Relaxed point defects in Zr2TaC3 (I4/mmm)

Each is one defect in a periodic cell, named by the atoms that it adds and removes. Nearby atoms may have rearranged, and its site needn't be the most stable one. Unless it was free, the lattice is the bulk crystal's, which may come from another functional.

One interstitial C atom (C37Ta12Zr24), relaxed in r2SCAN with the lattice free:
73
Lattice="-6.5498 6.5498 0 -1.6897 -8.2395 6.9223 1.6897 8.2395 6.9222" pbc="T T T"
C -0.011 -0.009 2.207
C -3.3 3.279 2.207
Zr -1.656 1.635 2.339
Zr -4.931 4.91 2.345
Zr -3.315 -3.3 4.649
Zr -6.591 -0.024 4.649
Zr -3.287 0.004 4.613
Zr -0.015 -0.005 4.639
Zr -6.582 3.259 4.619
Zr -3.296 3.275 4.639
Zr -0.025 3.266 4.613
Zr -3.28 6.561 4.619
Zr 0.003 6.571 4.649
Zr -3.27 9.844 4.649
C -1.687 -4.946 4.699
C -1.658 -1.651 4.691
C -4.929 -1.638 4.675
C -4.942 1.633 4.691
C -1.656 1.635 4.663
C -4.931 4.91 4.668
C -1.654 4.921 4.691
C -4.919 8.187 4.691
C -1.625 8.216 4.699
C -4.933 11.458 4.675
Ta -1.65 -4.909 6.93
C -3.278 -3.281 6.93
C -6.176 -2.885 6.93
Ta -1.627 -1.64 6.93
Ta -4.74 -1.449 6.93
C -6.571 0.013 6.93
C -3.226 0.065 6.93
Ta -1.656 1.635 6.93
Ta -4.931 1.664 6.93
C -0.086 3.205 6.93
C -6.582 3.259 6.93
C -3.31 3.289 6.93
Ta -4.931 4.91 6.93
Ta -1.685 4.91 6.93
C -6.552 6.531 6.93
C -3.279 6.561 6.93
C -0.034 6.551 6.93
Ta -4.93 8.156 6.93
Ta -1.662 8.179 6.93
Ta 1.536 8.372 6.93
C -3.29 9.807 6.93
C 0.034 9.875 6.93
Ta -5.121 11.269 6.93
Ta -1.468 11.377 6.93
C -3.685 12.705 6.93
C -1.687 -4.946 9.161
Zr -3.315 -3.3 9.211
C -1.658 -1.651 9.169
C -4.929 -1.638 9.185
Zr -6.591 -0.024 9.211
Zr -3.287 0.004 9.248
Zr -0.015 -0.005 9.221
C -4.942 1.633 9.169
C -1.656 1.635 9.197
Zr -6.582 3.259 9.242
Zr -3.296 3.275 9.221
Zr -0.025 3.266 9.248
C -4.931 4.91 9.193
C -1.654 4.921 9.169
Zr -3.28 6.561 9.242
Zr 0.003 6.571 9.211
C -4.919 8.187 9.169
C -1.625 8.216 9.161
Zr -3.27 9.844 9.211
C -4.933 11.458 9.185
Zr -1.656 1.635 11.522
Zr -4.931 4.91 11.516
C -0.011 -0.009 11.654
C -3.3 3.279 11.654
